Relaxed structures: Im-3m Nb(110) on P6/mmm TaB2(10-11)

12 cells of Nb(110) on 7 of TaB2(10-11), with [1-15] along [10-1-2]; the film is strained by +2.1% and −2.4% in the plane and +0.4% along its normal. The learned potential PET-MAD placed the film on the substrate, for up to three pairs of terminations. DFT then relaxed up to 6 Å on each side of the interface, with the rest of the substrate held and the rest of the film rigid, and the same atoms of each slab alone.

The interface (B84Nb60Ta42), relaxed in r2SCAN+rVV10:
186
Lattice="0 8.5047 0 -10.7869 -4.2523 0 0 0 35.84" pbc="T T F"
B -10.785 -2.414 6.761
B -7.703 -2.414 6.761
B -9.244 1.838 6.761
B -6.162 1.838 6.761
B -3.08 1.838 6.761
B -4.621 6.091 6.761
B -1.539 6.091 6.761
B -9.245 -1.761 7.036
B -6.163 -1.761 7.036
B -10.786 2.491 7.036
B -7.704 2.491 7.036
B -4.622 2.491 7.036
B -1.54 2.491 7.036
B -3.081 6.744 7.036
Ta -10.786 0.058 7.167
Ta -7.704 0.058 7.167
Ta -4.622 0.058 7.167
Ta -1.54 0.058 7.167
Ta -9.245 4.311 7.167
Ta -6.163 4.31 7.167
Ta -3.081 4.31 7.167
B -9.245 -0.666 8.803
B -6.163 -0.666 8.803
B -3.081 -0.666 8.803
B -10.786 3.587 8.803
B -7.704 3.587 8.803
B -4.622 3.587 8.803
B -1.54 3.587 8.803
Ta -10.785 -2.481 9.158
Ta -7.703 -2.481 9.158
Ta -9.244 1.771 9.158
Ta -6.162 1.771 9.158
Ta -3.08 1.771 9.158
Ta -4.621 6.023 9.158
Ta -1.54 6.023 9.158
B -7.705 -0.075 9.481
B -4.623 -0.075 9.481
B -1.541 -0.075 9.481
B -9.246 4.177 9.481
B -6.164 4.177 9.481
B -3.082 4.177 9.481
B 0 4.177 9.481
B -9.246 -3.18 10.873
B -7.705 1.073 10.873
B -4.623 1.073 10.873
B -1.541 1.073 10.873
B -6.164 5.325 10.873
B -3.082 5.325 10.873
B 0 5.325 10.873
Ta -9.245 -0.771 11.215
Ta -6.163 -0.771 11.215
Ta -3.082 -0.771 11.215
Ta -7.705 3.481 11.215
Ta -4.623 3.481 11.215
Ta -1.541 3.481 11.215
Ta 0 7.734 11.215
B -7.705 -2.62 11.564
B -9.246 1.632 11.564
B -6.164 1.632 11.564
B -3.082 1.632 11.564
B 0 1.632 11.564
B -4.623 5.884 11.564
B -1.541 5.884 11.564
B -7.705 -1.504 12.949
B -4.623 -1.504 12.949
B -9.246 2.749 12.949
B -6.164 2.749 12.949
B -3.082 2.749 12.949
B 0 2.749 12.949
B -1.541 7.001 12.949
Ta -9.243 -3.344 13.284
Ta -7.704 0.91 13.287
Ta -4.617 0.908 13.291
Ta -1.543 0.914 13.285
Ta -6.16 5.157 13.281
Ta -3.077 5.16 13.289
Ta -0.001 5.159 13.293
B -9.244 -0.946 13.654
B -6.167 -0.947 13.655
B -3.08 -0.943 13.654
B -7.705 3.297 13.658
B -4.623 3.305 13.661
B -1.544 3.305 13.663
B -0.011 7.557 13.66
B -9.243 0.204 15.021
B -6.165 0.196 15.034
B -3.094 0.202 15.039
B -0.007 0.211 15.01
B -7.699 4.457 14.995
B -4.614 4.454 15.028
B -1.533 4.463 15.032
Ta -4.613 -1.662 15.332
Ta -7.713 -1.667 15.364
Ta -9.255 2.59 15.379
Ta -6.162 2.582 15.4
Ta -3.086 2.598 15.39
Ta -0.002 2.603 15.376
Ta -1.54 6.85 15.414
B -9.25 -3.484 15.702
B -10.778 0.769 15.74
B -7.701 0.769 15.726
B -4.645 0.777 15.739
B -1.553 0.776 15.727
B -6.16 5.002 15.715
B -3.057 5.028 15.748
B -9.226 -2.397 17.15
B -6.166 -2.394 17.236
B -7.73 1.914 17.176
B -1.512 1.911 17.182
B -0.021 6.167 17.217
Ta -0.03 0.084 17.339
B -4.641 1.904 17.305
Ta -7.707 4.288 17.312
B -3.061 6.139 17.335
Ta -9.197 0.044 17.37
Ta -6.192 0.041 17.406
Ta -3.134 0.094 17.371
Ta -4.602 4.347 17.373
Ta -1.503 4.303 17.401
B -4.631 -1.755 17.598
B -9.292 2.499 17.785
B -3.047 2.465 17.831
B -7.696 -1.863 17.856
B -10.699 -1.77 17.882
B -6.185 2.508 17.985
B -1.553 6.763 17.966
Nb -9.137 -3.051 19.617
Nb -7.991 1.991 19.61
Nb -1.293 1.941 19.667
Nb -10.706 3.002 19.815
Nb -4.684 6.424 19.79
Nb -10.314 -0.189 19.902
Nb -5.329 1.074 19.894
Nb -3.751 3.235 19.926
Nb -6.384 4.242 19.863
Nb -2.06 5.287 19.936
Nb -7.391 -0.926 19.977
Nb -2.629 -0.292 20.067
Nb -8.643 3.719 22.134
Nb -6.901 -2.666 22.228
Nb -9.565 -1.647 22.207
Nb -7.792 0.526 22.227
Nb -0.525 0.476 22.202
Nb -10.447 1.57 22.218
Nb -5.989 2.639 22.238
Nb -5.076 -0.549 22.258
Nb -3.266 1.566 22.264
Nb -1.478 3.659 22.252
Nb -4.224 4.758 22.26
Nb -2.34 6.842 22.279
Nb -9.114 -3.214 24.552
Nb -7.316 -1.088 24.552
Nb -10.013 -0.025 24.552
Nb -2.821 -0.025 24.552
Nb -5.518 1.038 24.552
Nb -8.215 2.102 24.552
Nb -1.024 2.102 24.552
Nb -3.72 3.165 24.552
Nb -6.417 4.228 24.552
Nb -1.922 5.291 24.552
Nb -4.619 6.354 24.552
Nb -0.125 7.417 24.552
Nb -6.864 -2.684 26.905
Nb -9.561 -1.62 26.905
Nb -5.066 -0.557 26.905
Nb -7.763 0.506 26.905
Nb -0.572 0.506 26.905
Nb -10.46 1.569 26.905
Nb -3.268 1.569 26.905
Nb -5.965 2.632 26.905
Nb -8.662 3.695 26.905
Nb -1.471 3.695 26.905
Nb -4.167 4.758 26.905
Nb -2.369 6.884 26.905
Nb -9.111 -3.219 29.139
Nb -7.314 -1.093 29.139
Nb -10.01 -0.03 29.139
Nb -2.819 -0.03 29.139
Nb -5.516 1.034 29.139
Nb -8.213 2.097 29.139
Nb -1.021 2.097 29.139
Nb -3.718 3.16 29.139
Nb -6.415 4.223 29.139
Nb -1.92 5.286 29.139
Nb -4.617 6.349 29.139
Nb -0.122 7.412 29.139

The strained slab of Im-3m Nb(110) alone (Nb60), relaxed in r2SCAN+rVV10:
60
Lattice="0 8.5047 0 -10.7869 -4.2523 0 0 0 22.4" pbc="T T F"
Nb -9.109 -3.255 6.59
Nb -7.311 -1.129 6.59
Nb -10.008 -0.066 6.59
Nb -2.816 -0.066 6.59
Nb -5.513 0.997 6.59
Nb -8.21 2.06 6.59
Nb -1.018 2.06 6.59
Nb -3.715 3.123 6.59
Nb -6.412 4.186 6.59
Nb -1.917 5.249 6.59
Nb -4.614 6.312 6.59
Nb -0.12 7.375 6.59
Nb -9.559 -1.66 8.851
Nb -5.064 -0.597 8.851
Nb -7.761 0.466 8.851
Nb -0.57 0.466 8.851
Nb -10.458 1.529 8.851
Nb -3.267 1.529 8.851
Nb -5.963 2.592 8.851
Nb -8.66 3.656 8.851
Nb -1.469 3.655 8.851
Nb -4.165 4.719 8.851
Nb -6.862 5.782 8.851
Nb -2.368 6.845 8.851
Nb -9.109 -3.253 11.198
Nb -7.311 -1.127 11.198
Nb -10.008 -0.064 11.198
Nb -2.817 -0.064 11.198
Nb -5.514 0.999 11.198
Nb -8.21 2.062 11.198
Nb -1.019 2.062 11.198
Nb -3.716 3.125 11.198
Nb -6.413 4.188 11.198
Nb -1.918 5.251 11.198
Nb -4.615 6.314 11.198
Nb -0.12 7.377 11.198
Nb -9.556 -1.66 13.551
Nb -5.062 -0.597 13.551
Nb -7.759 0.466 13.551
Nb -0.567 0.466 13.551
Nb -10.455 1.529 13.551
Nb -3.264 1.529 13.551
Nb -5.961 2.592 13.551
Nb -8.658 3.655 13.551
Nb -1.466 3.655 13.551
Nb -4.163 4.718 13.551
Nb -6.86 5.782 13.551
Nb -2.365 6.845 13.551
Nb -9.107 -3.258 15.785
Nb -7.309 -1.132 15.785
Nb -10.006 -0.069 15.785
Nb -2.815 -0.069 15.785
Nb -5.511 0.994 15.785
Nb -8.208 2.057 15.785
Nb -1.017 2.057 15.785
Nb -3.713 3.12 15.785
Nb -6.41 4.183 15.785
Nb -1.916 5.246 15.785
Nb -4.612 6.309 15.785
Nb -0.118 7.372 15.785
